Relaxed structures from a DFT study of Rh on W's site in free-standing monolayer 2H-WSe2

They can include metastable forms and reference structures, such as a clean host or a free molecule. Learned potentials proposed many of the starting structures, and made any amorphous part.

A slab (RhSe72W35, charge +2, net moment 1 μB), relaxed in r2SCAN+rVV10:
108
Lattice="19.7951 0 0 -9.8975 17.143 0 0 0 19" pbc="T T F"
Se 3.283 1.904 7.839
Se 6.592 1.906 7.835
Se 9.898 1.905 7.83
Se 13.203 1.906 7.835
Se 16.512 1.904 7.839
Se 0 2 7.838
Se -1.653 4.814 7.823
Se 1.653 4.814 7.823
Se 4.949 4.762 7.831
Se 8.247 4.755 7.833
Se 11.548 4.755 7.833
Se 14.846 4.762 7.831
Se -3.303 7.633 7.833
Se 0 7.648 7.83
Se 3.304 7.632 7.833
Se 6.598 7.609 7.831
Se 9.898 7.604 7.832
Se 13.198 7.609 7.831
Se -4.952 10.474 7.834
Se -1.651 10.488 7.832
Se 1.651 10.488 7.832
Se 4.952 10.474 7.833
Se 8.243 10.45 7.833
Se 11.553 10.451 7.833
Se -6.584 13.318 7.807
Se -3.301 13.337 7.838
Se 0 13.342 7.832
Se 3.301 13.337 7.837
Se 6.584 13.318 7.807
Se 9.898 13.279 7.823
Se -4.954 16.181 7.821
Se -1.654 16.196 7.836
Se 1.654 16.196 7.836
Se 4.954 16.181 7.821
Se -8.305 16.18 7.913
Se 8.306 16.18 7.913
W 6.582 0.001 9.501
W 9.898 0.008 9.5
W 13.213 0.001 9.5
Rh 0 0.188 9.499
W -1.645 2.924 9.5
W 1.646 2.924 9.5
W 4.939 2.86 9.501
W 8.247 2.852 9.501
W 11.548 2.852 9.5
W 14.857 2.86 9.5
W -3.307 5.726 9.5
W 0 5.748 9.5
W 3.308 5.726 9.501
W 6.596 5.708 9.501
W 9.898 5.705 9.501
W 13.199 5.708 9.5
W -1.652 8.586 9.5
W 1.653 8.586 9.5
W 4.956 8.57 9.5
W 8.246 8.553 9.5
W 11.549 8.553 9.5
W 14.839 8.57 9.5
W -3.304 11.43 9.5
W 0 11.439 9.5
W 3.305 11.43 9.5
W 6.602 11.427 9.5
W 9.898 11.393 9.5
W 13.193 11.427 9.5
W 8.238 14.18 9.5
W 11.557 14.18 9.5
W -4.964 14.287 9.5
W -1.649 14.292 9.5
W 1.65 14.292 9.5
W 4.965 14.287 9.5
W -6.579 17.129 9.5
W 6.58 17.129 9.5
Se -8.305 16.18 11.086
Se 8.307 16.18 11.086
Se 3.283 1.903 11.161
Se 6.592 1.905 11.166
Se 9.898 1.905 11.171
Se 13.203 1.905 11.165
Se 16.512 1.903 11.161
Se 0 1.999 11.161
Se -1.653 4.814 11.177
Se 1.653 4.814 11.178
Se 4.949 4.762 11.17
Se 8.248 4.755 11.168
Se 11.548 4.755 11.167
Se 14.846 4.762 11.17
Se -3.303 7.632 11.168
Se 0 7.648 11.171
Se 3.304 7.632 11.168
Se 6.598 7.609 11.17
Se 9.898 7.604 11.169
Se 13.198 7.609 11.17
Se -4.952 10.474 11.167
Se -1.651 10.488 11.168
Se 1.652 10.488 11.168
Se 4.952 10.474 11.167
Se 8.243 10.451 11.168
Se 11.553 10.451 11.168
Se -6.584 13.319 11.193
Se -3.301 13.337 11.163
Se 0 13.342 11.169
Se 3.302 13.337 11.163
Se 6.585 13.319 11.193
Se 9.898 13.28 11.177
Se -4.954 16.181 11.18
Se -1.654 16.196 11.165
Se 1.655 16.196 11.164
Se 4.954 16.181 11.179

A slab (RhSe72W35, charge +2, net moment 1 μB), relaxed in r2SCAN+rVV10:
108
Lattice="19.7951 0 0 -9.8975 17.143 0 0 0 19" pbc="T T F"
Se 3.288 1.892 7.84
Se 6.597 1.906 7.831
Se 9.887 1.91 7.829
Se 13.171 1.914 7.832
Se 16.449 1.932 7.823
Se -1.657 4.781 7.807
Se 1.638 4.762 7.821
Se 4.945 4.756 7.834
Se 8.24 4.766 7.832
Se 11.533 4.77 7.831
Se 14.826 4.78 7.832
Se -3.304 7.618 7.832
Se 0 7.616 7.837
Se 3.301 7.613 7.835
Se 6.597 7.62 7.829
Se 9.891 7.624 7.832
Se 13.187 7.626 7.829
Se -4.941 10.467 7.832
Se -1.642 10.47 7.831
Se 1.655 10.473 7.83
Se 4.955 10.479 7.835
Se 8.251 10.483 7.835
Se 11.546 10.478 7.831
Se -6.557 13.306 7.823
Se -3.277 13.321 7.83
Se 0.009 13.33 7.831
Se 3.302 13.335 7.837
Se 6.593 13.344 7.821
Se 9.903 13.35 7.84
Se -8.166 16.144 7.841
Se -4.904 16.169 7.823
Se -1.638 16.189 7.832
Se 1.648 16.196 7.832
Se 4.928 16.187 7.806
Se -0.039 1.861 7.916
Se 8.267 16.248 7.916
W 6.611 0.002 9.5
W 9.898 0.008 9.499
W 13.196 0.004 9.499
W 16.395 0.045 9.501
W 4.945 2.848 9.501
W 1.646 2.882 9.502
W 8.24 2.859 9.5
W 11.528 2.865 9.499
W 14.815 2.876 9.5
W 18.056 2.921 9.501
W -0.008 5.7 9.5
W 3.29 5.7 9.5
W 6.592 5.717 9.5
W 9.888 5.72 9.499
W 13.18 5.727 9.499
W 16.492 5.713 9.5
W -1.653 8.568 9.499
W 1.653 8.57 9.499
W 4.954 8.569 9.499
W 8.243 8.576 9.5
W 11.541 8.578 9.499
W 14.84 8.567 9.499
W -6.593 11.417 9.5
W -3.29 11.42 9.499
W 0.007 11.425 9.498
W 3.303 11.426 9.499
W 6.606 11.444 9.5
W 9.903 11.437 9.501
W -8.189 14.256 9.502
W -4.922 14.27 9.501
W -1.637 14.282 9.499
W 1.651 14.291 9.499
W 4.957 14.3 9.5
W 8.225 14.277 9.501
Rh -9.733 17.049 9.503
W -6.542 17.108 9.502
Se -0.039 1.862 11.088
Se 8.266 16.247 11.087
Se 3.289 1.893 11.162
Se 6.598 1.906 11.17
Se 9.887 1.91 11.169
Se 13.17 1.914 11.167
Se 16.447 1.932 11.178
Se -1.657 4.783 11.194
Se 1.638 4.763 11.18
Se 4.945 4.757 11.166
Se 8.241 4.766 11.166
Se 11.533 4.77 11.167
Se 14.825 4.78 11.167
Se -3.304 7.619 11.166
Se 0 7.617 11.161
Se 3.3 7.614 11.164
Se 6.597 7.62 11.169
Se 9.891 7.624 11.167
Se 13.187 7.626 11.169
Se -4.94 10.467 11.167
Se -1.641 10.47 11.167
Se 1.655 10.473 11.167
Se 4.954 10.478 11.164
Se 8.25 10.482 11.165
Se 11.546 10.477 11.169
Se -6.556 13.305 11.178
Se -3.276 13.32 11.169
Se 0.01 13.33 11.167
Se 3.301 13.334 11.161
Se 6.591 13.343 11.179
Se 9.903 13.349 11.162
Se -8.166 16.144 11.163
Se -4.903 16.168 11.178
Se -1.637 16.189 11.167
Se 1.648 16.195 11.166
Se 4.926 16.186 11.194

A slab (RhSe72W35, charge +2, net moment 3 μB), relaxed in r2SCAN+rVV10:
108
Lattice="19.7951 0 0 -9.8975 17.143 0 0 0 19" pbc="T T F"
Se 3.273 1.891 7.839
Se 6.587 1.903 7.834
Se 9.89 1.902 7.832
Se 13.183 1.906 7.836
Se 16.474 1.928 7.829
Se -1.66 4.805 7.81
Se 1.641 4.787 7.828
Se 4.94 4.753 7.833
Se 8.236 4.756 7.831
Se 11.538 4.764 7.832
Se 14.836 4.772 7.829
Se -3.303 7.629 7.833
Se 0.002 7.634 7.832
Se 3.296 7.623 7.831
Se 6.592 7.615 7.832
Se 9.893 7.61 7.832
Se 13.189 7.616 7.832
Se -4.944 10.469 7.833
Se -1.648 10.479 7.831
Se 1.654 10.485 7.832
Se 4.957 10.477 7.834
Se 8.241 10.465 7.836
Se 11.55 10.464 7.83
Se -6.567 13.305 7.808
Se -3.286 13.33 7.833
Se 0.008 13.335 7.832
Se 3.305 13.338 7.841
Se 6.595 13.342 7.807
Se 9.906 13.304 7.829
Se -4.933 16.171 7.827
Se -1.649 16.188 7.83
Se 1.654 16.198 7.833
Se 4.954 16.185 7.809
Se -0.032 1.947 7.864
Se -8.23 16.143 7.866
Se 8.325 16.236 7.936
W 9.893 -0.002 9.5
W 16.43 0.036 9.5
Rh 0.153 0.091 9.5
W 4.928 2.847 9.5
W 1.631 2.896 9.5
W 8.24 2.853 9.5
W 11.533 2.862 9.5
W 14.83 2.871 9.5
W 18.083 2.938 9.5
W -3.307 5.726 9.5
W -0.014 5.731 9.5
W 3.299 5.719 9.5
W 6.589 5.71 9.5
W 9.885 5.707 9.5
W 13.191 5.713 9.5
W -1.648 8.578 9.5
W 1.652 8.582 9.5
W 4.945 8.569 9.5
W 8.245 8.559 9.5
W 11.542 8.568 9.5
W 14.839 8.568 9.5
W -6.593 11.42 9.5
W -3.294 11.428 9.5
W 0.001 11.43 9.5
W 3.309 11.426 9.5
W 6.599 11.448 9.5
W 9.9 11.407 9.5
W 8.242 14.211 9.5
W 11.587 14.19 9.5
W -4.944 14.267 9.5
W -1.64 14.286 9.5
W 1.65 14.298 9.5
W 4.969 14.296 9.5
W -6.573 17.11 9.5
W -3.297 17.14 9.5
W 3.315 17.135 9.5
Se -0.032 1.947 11.135
Se -8.229 16.143 11.134
Se 8.325 16.236 11.064
Se 3.273 1.891 11.16
Se 6.587 1.903 11.166
Se 9.89 1.902 11.168
Se 13.183 1.906 11.164
Se 16.474 1.928 11.171
Se -1.66 4.805 11.19
Se 1.641 4.787 11.172
Se 4.94 4.753 11.167
Se 8.236 4.756 11.168
Se 11.538 4.764 11.168
Se 14.836 4.772 11.171
Se -3.303 7.629 11.167
Se 0.002 7.634 11.168
Se 3.296 7.623 11.169
Se 6.592 7.615 11.168
Se 9.893 7.61 11.168
Se 13.189 7.616 11.168
Se -4.944 10.469 11.167
Se -1.648 10.479 11.169
Se 1.655 10.485 11.168
Se 4.957 10.477 11.166
Se 8.241 10.465 11.164
Se 11.55 10.464 11.17
Se -6.567 13.305 11.192
Se -3.286 13.33 11.167
Se 0.008 13.335 11.168
Se 3.305 13.338 11.159
Se 6.595 13.342 11.193
Se 9.906 13.304 11.171
Se -4.933 16.171 11.173
Se -1.649 16.188 11.17
Se 1.654 16.198 11.167
Se 4.954 16.185 11.191

A slab (RhSe72W35, net moment 1 μB), relaxed in r2SCAN+rVV10:
108
Lattice="19.7951 0 0 -9.8975 17.143 0 0 0 19" pbc="T T F"
Se 0.034 2.15 7.623
Se 16.535 1.845 7.85
Se 3.332 1.896 7.816
Se 6.617 1.901 7.849
Se 14.855 4.75 7.846
Se -1.66 4.834 7.795
Se 4.968 4.78 7.838
Se 1.683 4.855 7.782
Se 3.31 7.649 7.848
Se -0.001 7.663 7.834
Se 9.911 1.902 7.855
Se 13.213 1.889 7.853
Se 8.262 4.764 7.856
Se 11.557 4.758 7.858
Se -3.309 7.642 7.85
Se 6.609 7.628 7.868
Se 9.903 7.623 7.875
Se 13.195 7.622 7.866
Se -4.964 10.489 7.877
Se -1.661 10.493 7.862
Se 1.644 10.49 7.864
Se 4.944 10.473 7.882
Se 8.251 10.479 7.899
Se 11.535 10.486 7.898
Se -6.627 13.35 7.901
Se -3.315 13.338 7.88
Se -0.011 13.336 7.868
Se 3.286 13.322 7.882
Se 6.575 13.299 7.909
Se 4.932 16.149 7.896
Se -4.943 16.171 7.861
Se -1.651 16.189 7.863
Se 1.645 16.18 7.866
Se 9.878 13.35 7.962
Se 8.223 16.135 7.97
Se -8.314 16.271 8.02
W -1.592 2.905 9.401
W 1.687 2.935 9.392
W 3.37 0.024 9.543
W 6.598 0 9.526
W 9.897 0.001 9.525
W 11.565 2.849 9.52
W 14.875 2.837 9.506
W 4.961 2.872 9.496
W 8.261 2.857 9.518
W -3.297 5.729 9.503
W 0.008 5.743 9.468
W 3.312 5.742 9.5
W 6.608 5.716 9.519
W 9.908 5.708 9.527
W 13.21 5.706 9.52
W -4.951 8.573 9.531
W -1.653 8.583 9.517
W 1.649 8.581 9.518
W 4.948 8.567 9.535
W 8.251 8.564 9.547
W 11.553 8.565 9.545
W -3.305 11.43 9.539
W -0.011 11.432 9.532
W 3.285 11.42 9.546
W -1.655 14.289 9.535
W 1.635 14.28 9.539
W 3.287 17.139 9.534
W 6.582 11.397 9.568
W 9.89 11.414 9.583
W 13.192 11.43 9.558
W 4.92 14.248 9.569
W 8.159 14.24 9.631
W -8.223 14.29 9.61
W -4.958 14.288 9.555
W 6.585 17.073 9.569
Rh 9.751 16.666 9.788
Se 0.038 1.801 10.939
Se 16.584 1.915 11.135
Se 3.277 1.955 11.139
Se -1.623 4.756 11.128
Se 1.646 4.768 11.133
Se 6.598 1.918 11.177
Se 9.908 1.908 11.186
Se 13.224 1.908 11.185
Se 14.871 4.744 11.171
Se 4.95 4.767 11.172
Se 8.255 4.757 11.186
Se 11.563 4.752 11.186
Se -3.292 7.615 11.184
Se -0.002 7.615 11.17
Se 3.29 7.616 11.188
Se 6.597 7.604 11.199
Se 9.905 7.601 11.204
Se 13.208 7.601 11.197
Se 4.921 10.446 11.218
Se 8.239 10.447 11.233
Se -4.944 10.467 11.208
Se -1.654 10.472 11.197
Se 1.631 10.467 11.2
Se 11.555 10.457 11.226
Se -6.576 13.314 11.245
Se -3.297 13.334 11.206
Se -0.015 13.332 11.202
Se 3.259 13.314 11.222
Se -4.921 16.196 11.225
Se -1.649 16.199 11.193
Se 1.634 16.191 11.199
Se 4.894 16.173 11.22
Se 6.521 13.257 11.268
Se 9.889 13.308 11.26
Se -8.176 16.18 11.274
Se 8.064 16.069 11.377

A slab (RhSe72W35, net moment 1 μB), relaxed in r2SCAN+rVV10:
108
Lattice="19.7951 0 0 -9.8975 17.143 0 0 0 19" pbc="T T F"
Se 3.29 1.911 7.842
Se 6.595 1.9 7.839
Se 9.901 1.899 7.833
Se 13.21 1.898 7.84
Se 16.521 1.894 7.846
Se 0.013 2.041 7.805
Se -1.65 4.81 7.83
Se 1.655 4.82 7.824
Se 4.95 4.763 7.834
Se 8.249 4.753 7.836
Se 11.553 4.752 7.836
Se 14.853 4.757 7.833
Se -3.302 7.635 7.835
Se 3.303 7.635 7.834
Se 6.597 7.609 7.834
Se 9.9 7.603 7.833
Se 13.202 7.608 7.834
Se 0 7.651 7.831
Se 8.238 10.447 7.838
Se 11.558 10.448 7.838
Se -4.955 10.48 7.834
Se -1.653 10.49 7.834
Se 1.649 10.489 7.834
Se 4.951 10.475 7.833
Se -6.608 13.337 7.815
Se -3.31 13.338 7.843
Se -0.002 13.34 7.832
Se 3.303 13.333 7.841
Se 6.594 13.321 7.81
Se 9.897 13.251 7.807
Se -4.958 16.179 7.81
Se -1.656 16.192 7.838
Se 1.654 16.19 7.837
Se 4.953 16.174 7.817
Se 8.325 16.178 7.933
Se -8.366 16.225 7.957
W 9.898 0 9.5
Rh -0.072 0.275 9.5
W 8.251 2.849 9.5
W 11.552 2.848 9.5
W -1.636 2.918 9.5
W 1.671 2.938 9.5
W 4.945 2.861 9.5
W 14.864 2.855 9.5
W -3.304 5.731 9.5
W 3.306 5.733 9.5
W 6.598 5.708 9.5
W 9.901 5.703 9.5
W 13.205 5.704 9.5
W 0.003 5.755 9.5
W 8.247 8.547 9.5
W 11.552 8.547 9.5
W -4.952 8.576 9.5
W -1.651 8.589 9.5
W 1.651 8.588 9.5
W 4.953 8.574 9.5
W -6.595 11.437 9.5
W -3.306 11.429 9.5
W -0.002 11.439 9.5
W 3.303 11.426 9.5
W 6.59 11.43 9.5
W 9.898 11.388 9.5
W 8.274 14.141 9.5
W 11.504 14.163 9.5
W -4.972 14.296 9.5
W -1.651 14.288 9.5
W 1.647 14.287 9.5
W 4.964 14.286 9.5
W -6.549 17.14 9.5
W -3.318 17.132 9.5
W 3.315 17.131 9.5
W 6.569 17.113 9.5
Se -8.366 16.225 11.043
Se 8.325 16.178 11.067
Se 3.29 1.911 11.159
Se 6.595 1.9 11.161
Se 9.901 1.899 11.167
Se 13.21 1.898 11.161
Se 16.521 1.893 11.155
Se 0.013 2.04 11.195
Se -1.65 4.81 11.17
Se 1.655 4.819 11.177
Se 4.95 4.763 11.167
Se 8.249 4.753 11.164
Se 11.553 4.752 11.164
Se 14.853 4.757 11.167
Se -3.302 7.635 11.166
Se 3.303 7.636 11.166
Se 6.597 7.609 11.167
Se 9.9 7.603 11.167
Se 13.202 7.608 11.166
Se 0 7.651 11.17
Se 8.238 10.447 11.162
Se 11.558 10.448 11.162
Se -4.955 10.48 11.166
Se -1.653 10.49 11.167
Se 1.649 10.489 11.167
Se 4.951 10.475 11.168
Se -6.608 13.337 11.186
Se -3.31 13.338 11.158
Se -0.002 13.34 11.168
Se 3.303 13.334 11.159
Se 6.594 13.321 11.19
Se 9.896 13.251 11.194
Se -4.958 16.179 11.19
Se -1.656 16.192 11.162
Se 1.654 16.19 11.163
Se 4.953 16.174 11.183

A slab (RhSe72W35, net moment 1 μB), relaxed in r2SCAN+rVV10:
108
Lattice="19.7951 0 0 -9.8975 17.143 0 0 0 19" pbc="T T F"
Se 3.245 1.892 7.821
Se 6.577 1.901 7.804
Se 9.897 1.9 7.804
Se 13.214 1.904 7.815
Se 16.529 1.909 7.843
Se -0.016 2.047 7.805
Se 8.24 4.749 7.806
Se 11.549 4.75 7.809
Se -1.661 4.828 7.815
Se 1.644 4.823 7.817
Se 4.934 4.754 7.804
Se 14.851 4.76 7.813
Se -3.301 7.64 7.81
Se 3.3 7.639 7.807
Se 6.59 7.603 7.805
Se 9.895 7.596 7.802
Se 13.201 7.603 7.806
Se 0 7.656 7.808
Se 8.237 10.44 7.804
Se 11.558 10.436 7.799
Se -4.945 10.47 7.797
Se -1.646 10.491 7.804
Se 1.656 10.494 7.807
Se 4.954 10.478 7.804
Se 9.894 13.239 7.763
Se -6.59 13.301 7.768
Se -3.298 13.332 7.8
Se 0.008 13.344 7.802
Se 3.316 13.343 7.812
Se 6.606 13.327 7.788
Se -8.251 16.118 7.78
Se -4.954 16.176 7.78
Se -1.651 16.192 7.803
Se 1.666 16.196 7.809
Se 4.985 16.193 7.807
Se 8.366 16.181 7.903
W 11.516 14.157 9.434
W -6.61 17.093 9.444
W 9.9 0.001 9.469
W 13.221 -0.001 9.475
W 8.238 2.845 9.468
W 11.548 2.847 9.474
W 1.606 2.926 9.486
W 4.919 2.85 9.468
W 14.858 2.864 9.485
W -1.631 2.953 9.505
W -3.314 5.745 9.483
W 3.308 5.738 9.476
W 6.585 5.699 9.471
W 9.893 5.699 9.471
W 13.2 5.704 9.476
W -0.009 5.771 9.486
W 8.243 8.542 9.469
W 11.548 8.542 9.468
W -4.952 8.576 9.472
W -1.65 8.595 9.476
W 1.652 8.595 9.475
W 4.951 8.575 9.472
W -6.589 11.416 9.462
W -3.302 11.43 9.466
W 0.004 11.445 9.471
W 3.31 11.434 9.472
W 6.598 11.428 9.47
W 9.902 11.379 9.462
W 8.295 14.157 9.468
W -4.962 14.28 9.452
W -1.648 14.288 9.465
W 1.657 14.291 9.471
W 4.975 14.292 9.474
W -3.316 17.135 9.462
W 6.62 17.117 9.486
Rh -0.159 0.387 9.553
Se -8.367 16.184 10.979
Se 3.257 1.871 11.114
Se 6.576 1.895 11.127
Se 9.891 1.898 11.136
Se 13.204 1.902 11.14
Se 16.514 1.906 11.143
Se 4.938 4.75 11.139
Se 8.239 4.747 11.133
Se 1.655 4.829 11.149
Se 11.544 4.751 11.137
Se 14.844 4.766 11.149
Se 3.304 7.642 11.141
Se 6.593 7.603 11.136
Se 9.895 7.599 11.136
Se 13.197 7.609 11.138
Se -3.306 7.65 11.145
Se 8.243 10.444 11.13
Se 11.558 10.443 11.129
Se -4.95 10.48 11.136
Se -1.65 10.5 11.138
Se 1.655 10.499 11.139
Se 4.956 10.479 11.138
Se 9.915 13.248 11.148
Se -6.605 13.321 11.13
Se -3.308 13.339 11.123
Se 0.002 13.346 11.136
Se 3.313 13.342 11.132
Se -4.97 16.175 11.125
Se -1.658 16.192 11.128
Se 1.659 16.194 11.134
Se 4.97 16.187 11.15
Se 8.324 16.17 11.084
Se -0.009 2.104 11.237
Se -1.666 4.85 11.167
Se 0.001 7.666 11.151
Se 6.612 13.324 11.155

A slab (RhSe72W35, net moment 3 μB), relaxed in r2SCAN+rVV10:
108
Lattice="19.7951 0 0 -9.8975 17.143 0 0 0 19" pbc="T T F"
Se 3.312 1.91 7.833
Se 6.61 1.908 7.833
Se 9.899 1.909 7.833
Se 13.187 1.907 7.835
Se 16.483 1.91 7.835
Se -1.65 4.774 7.817
Se 1.649 4.774 7.816
Se 4.954 4.769 7.832
Se 8.251 4.768 7.834
Se 11.546 4.768 7.835
Se 14.841 4.769 7.834
Se -3.3 7.62 7.833
Se 0 7.619 7.835
Se 3.3 7.62 7.832
Se 6.601 7.625 7.833
Se 9.898 7.627 7.837
Se 13.194 7.625 7.834
Se -4.944 10.473 7.835
Se -1.647 10.472 7.832
Se 1.647 10.472 7.832
Se 4.944 10.473 7.835
Se 8.249 10.485 7.837
Se 11.546 10.486 7.837
Se -6.574 13.322 7.828
Se -3.285 13.325 7.835
Se 0.001 13.328 7.834
Se 3.286 13.325 7.836
Se 6.574 13.321 7.829
Se -8.177 16.188 7.848
Se -4.904 16.173 7.817
Se -1.638 16.188 7.833
Se 1.64 16.189 7.834
Se 4.905 16.173 7.819
Se 8.178 16.188 7.85
Se -0.001 1.881 7.88
Se 9.897 13.359 7.854
W 3.394 0.006 9.498
W 9.898 0.003 9.5
W 16.402 0.006 9.501
W 1.684 2.896 9.492
W 4.961 2.863 9.496
W 8.253 2.862 9.499
W 11.543 2.862 9.5
W 14.835 2.863 9.499
W 18.112 2.897 9.493
W -3.296 5.718 9.498
W 0 5.709 9.495
W 3.296 5.717 9.496
W 6.602 5.722 9.498
W 9.898 5.721 9.5
W 13.194 5.722 9.5
W -4.949 8.571 9.5
W -1.651 8.571 9.499
W 1.651 8.571 9.498
W 4.949 8.57 9.499
W 8.248 8.579 9.501
W 11.548 8.58 9.501
W -6.591 11.426 9.502
W -3.292 11.422 9.5
W 0 11.424 9.5
W 3.292 11.422 9.501
W 6.591 11.425 9.502
W 9.898 11.438 9.503
W -8.19 14.289 9.503
W -4.93 14.278 9.501
W -1.641 14.284 9.5
W 1.642 14.284 9.501
W 4.931 14.278 9.502
W 8.19 14.287 9.504
Rh 9.898 16.761 9.508
W -3.282 17.14 9.499
W 3.283 17.14 9.501
Se 0 1.87 11.098
Se 3.31 1.913 11.158
Se 6.608 1.909 11.163
Se 9.898 1.91 11.166
Se 13.188 1.909 11.165
Se 16.487 1.913 11.16
Se -1.647 4.771 11.174
Se 1.648 4.77 11.173
Se 4.952 4.769 11.161
Se 8.249 4.768 11.164
Se 11.546 4.768 11.165
Se 14.843 4.769 11.163
Se -3.299 7.618 11.165
Se 0 7.616 11.16
Se 3.299 7.617 11.164
Se 6.6 7.623 11.165
Se 9.898 7.626 11.165
Se 13.195 7.625 11.166
Se -4.943 10.472 11.166
Se -1.646 10.47 11.167
Se 1.646 10.47 11.167
Se 4.943 10.471 11.167
Se 8.249 10.484 11.166
Se 11.546 10.485 11.167
Se -6.572 13.322 11.175
Se -3.285 13.325 11.166
Se 0 13.327 11.168
Se 3.285 13.324 11.167
Se 6.572 13.32 11.176
Se 9.898 13.358 11.153
Se -8.172 16.187 11.157
Se -4.904 16.175 11.182
Se -1.639 16.189 11.167
Se 1.639 16.189 11.168
Se 4.904 16.174 11.184
Se 8.175 16.186 11.158

A slab (RhSe72W35, net moment 3 μB), relaxed in r2SCAN+rVV10:
108
Lattice="19.7951 0 0 -9.8975 17.143 0 0 0 19" pbc="T T F"
Se 3.306 1.908 7.837
Se 6.603 1.904 7.836
Se 9.898 1.905 7.834
Se 13.192 1.904 7.836
Se 16.49 1.908 7.837
Se -1.646 4.79 7.815
Se 1.647 4.79 7.815
Se 4.951 4.766 7.836
Se 8.249 4.762 7.835
Se 11.547 4.762 7.835
Se 14.844 4.766 7.836
Se -3.3 7.623 7.835
Se 0 7.63 7.837
Se 3.301 7.623 7.835
Se 6.599 7.619 7.834
Se 9.898 7.618 7.835
Se 13.197 7.619 7.834
Se -4.946 10.473 7.835
Se -1.648 10.477 7.833
Se 1.648 10.477 7.833
Se 4.946 10.473 7.835
Se 8.246 10.472 7.836
Se 11.55 10.472 7.836
Se -6.572 13.322 7.815
Se -3.289 13.328 7.837
Se 0 13.331 7.833
Se 3.29 13.328 7.837
Se 6.573 13.322 7.815
Se 9.898 13.325 7.837
Se -4.926 16.174 7.815
Se -1.646 16.19 7.835
Se 1.646 16.19 7.835
Se 4.926 16.174 7.815
Se 0 1.915 7.888
Se -8.238 16.185 7.888
Se 8.239 16.185 7.888
Rh 0 0 9.513
W 3.377 0.002 9.499
W 9.898 0.001 9.501
W 16.419 0.002 9.499
W 1.69 2.923 9.499
W 4.955 2.86 9.5
W 8.251 2.857 9.5
W 11.544 2.857 9.5
W 14.841 2.86 9.5
W 18.105 2.923 9.499
W -3.294 5.719 9.5
W 0 5.723 9.5
W 3.295 5.719 9.5
W 6.6 5.717 9.5
W 9.898 5.714 9.5
W 13.196 5.717 9.5
W -4.95 8.57 9.5
W -1.652 8.577 9.501
W 1.652 8.577 9.501
W 4.951 8.57 9.5
W 8.247 8.569 9.5
W 11.549 8.569 9.5
W -6.591 11.43 9.501
W -3.295 11.423 9.501
W 0 11.428 9.501
W 3.296 11.423 9.501
W 6.592 11.43 9.501
W 9.898 11.422 9.5
W 8.211 14.217 9.499
W 11.584 14.217 9.499
W -4.941 14.281 9.5
W -1.643 14.285 9.501
W 1.644 14.285 9.501
W 4.941 14.281 9.5
W -3.297 17.136 9.501
W 3.298 17.136 9.501
Se 0 1.908 11.106
Se -8.244 16.188 11.106
Se 8.245 16.189 11.106
Se 3.306 1.908 11.162
Se 6.603 1.904 11.164
Se 9.898 1.905 11.167
Se 13.192 1.904 11.164
Se 16.49 1.908 11.162
Se -1.647 4.789 11.185
Se 1.647 4.789 11.185
Se 4.951 4.766 11.164
Se 8.249 4.762 11.165
Se 11.547 4.762 11.165
Se 14.844 4.766 11.164
Se -3.301 7.623 11.166
Se 0 7.629 11.164
Se 3.301 7.623 11.166
Se 6.599 7.619 11.167
Se 9.898 7.618 11.165
Se 13.197 7.619 11.167
Se -4.946 10.473 11.166
Se -1.648 10.477 11.168
Se 1.648 10.477 11.168
Se 4.947 10.473 11.166
Se 8.246 10.472 11.165
Se 11.55 10.472 11.164
Se -6.573 13.322 11.185
Se -3.29 13.328 11.164
Se 0 13.331 11.168
Se 3.29 13.328 11.164
Se 6.574 13.322 11.185
Se 9.898 13.326 11.162
Se -4.926 16.174 11.185
Se -1.645 16.19 11.166
Se 1.646 16.19 11.166
Se 4.927 16.174 11.185
